Relaxed structures: Fm-3m AcH2(111) on P-3m1 HfSe2(0001)

3 cells of AcH2(111) on 4 of HfSe2(0001), with [11-2] along [11-20]; the film is strained by +3.9% and +3.9% in the plane and −1.4% along its normal. The learned potential PET-MAD placed the film on the substrate, for up to three pairs of terminations. DFT then relaxed up to 6 Å on each side of the interface, with the rest of the substrate held and the rest of the film rigid, and the same atoms of each slab alone.

The interface (12 Ac, 24 H, 16 Hf and 32 Se atoms), relaxed in r2SCAN+rVV10:
84
Lattice="7.5095 0 0 -3.7548 6.5034 0 0 0 50.4" pbc="T T F"
Se 1.875 1.083 7.599
Se 5.63 1.083 7.599
Se -0.002 4.334 7.599
Se 3.752 4.334 7.599
Hf 1.873 3.245 9.154
Hf 5.628 3.245 9.154
Hf -0.004 6.497 9.154
Hf 3.751 6.497 9.154
Se -0.002 2.17 10.704
Se 3.753 2.17 10.704
Se -1.879 5.422 10.704
Se 1.876 5.422 10.704
Se 1.877 1.084 13.811
Se 5.632 1.084 13.811
Se 0 4.336 13.811
Se 3.755 4.336 13.811
Hf 0 0 15.366
Hf 3.755 0 15.366
Hf -1.877 3.252 15.366
Hf 1.877 3.252 15.366
Se 0 2.168 16.921
Se 3.755 2.168 16.921
Se -1.877 5.419 16.921
Se 1.877 5.419 16.921
Se 1.877 1.084 20.001
Se 5.632 1.084 20.001
Se 0 4.336 20.001
Se 3.755 4.336 20.001
Hf 0 0 21.556
Hf 3.755 0 21.556
Hf -1.877 3.252 21.556
Hf 1.877 3.252 21.556
Se 0 2.168 23.111
Se 3.755 2.168 23.111
Se -1.877 5.419 23.111
Se 1.877 5.419 23.111
Se 1.881 1.065 26.18
Se 5.632 1.065 26.169
Se 0.003 4.302 26.173
Se 3.769 4.315 26.174
Hf 1.898 3.228 27.702
Hf 5.643 3.221 27.708
Hf 0.005 6.47 27.693
Hf 3.763 6.485 27.698
Se 1.886 5.402 29.273
Se 3.792 2.103 29.368
Se 0.032 2.179 29.374
Se -1.909 5.378 29.368
Ac 1.899 1.013 31.814
Ac 5.654 3.179 31.88
H 6.891 0.98 32.082
H 3.136 3.197 32.096
H -0.574 5.345 32.076
Ac 1.899 5.337 32.311
H 4.378 1.051 32.822
H 0.62 3.129 32.828
H -3.053 5.343 32.824
H 1.901 1.004 34.45
H 5.657 3.171 34.49
H 1.904 5.344 34.774
Ac 4.388 1.037 35.431
Ac 0.64 3.149 35.434
Ac -3.068 5.346 35.432
H 6.908 1.005 36.211
H 3.153 3.173 36.211
H -0.602 5.341 36.211
H 4.413 1.009 37.953
H 0.658 3.176 37.953
H 4.413 5.344 37.953
Ac 6.916 1.011 38.697
Ac 3.161 3.178 38.697
Ac -0.594 5.346 38.697
H 1.907 1.011 39.56
H 5.661 3.178 39.56
H 1.907 5.346 39.56
H 6.912 1.019 41.284
H 3.157 3.187 41.284
H -0.598 5.354 41.284
Ac 1.909 1.017 42.053
Ac 5.663 3.185 42.053
Ac 1.909 5.353 42.053
H 4.409 1.017 42.761
H 0.655 3.185 42.761
H 4.409 5.353 42.761

The strained slab of Fm-3m AcH2(111) alone (12 Ac and 24 H atoms), relaxed in r2SCAN+rVV10:
36
Lattice="7.5095 0 0 -3.7548 6.5034 0 0 0 25.6" pbc="T T F"
H 6.906 0.984 7.002
H 3.151 3.152 7.002
H -0.604 5.32 7.002
Ac 1.899 0.983 7.88
Ac 5.654 3.151 7.88
Ac 1.899 5.319 7.88
H 4.403 0.984 8.522
H 0.648 3.152 8.522
H 4.403 5.319 8.522
H 1.901 0.986 10.317
H 5.655 3.154 10.317
H 1.901 5.321 10.317
Ac 4.404 0.985 11.107
Ac 0.649 3.153 11.106
Ac 4.404 5.321 11.107
H 6.904 0.983 11.938
H 3.149 3.151 11.938
H -0.606 5.318 11.938
H 4.409 0.986 13.681
H 0.654 3.154 13.681
H 4.409 5.322 13.681
Ac 6.912 0.988 14.425
Ac 3.157 3.156 14.425
Ac -0.598 5.324 14.425
H 1.903 0.988 15.288
H 5.657 3.156 15.288
H 1.902 5.324 15.288
H 6.908 0.997 17.012
H 3.153 3.164 17.012
H -0.602 5.332 17.012
Ac 1.905 0.995 17.781
Ac 5.659 3.163 17.781
Ac 1.905 5.331 17.781
H 4.405 0.995 18.489
H 0.65 3.162 18.489
H 4.405 5.33 18.489
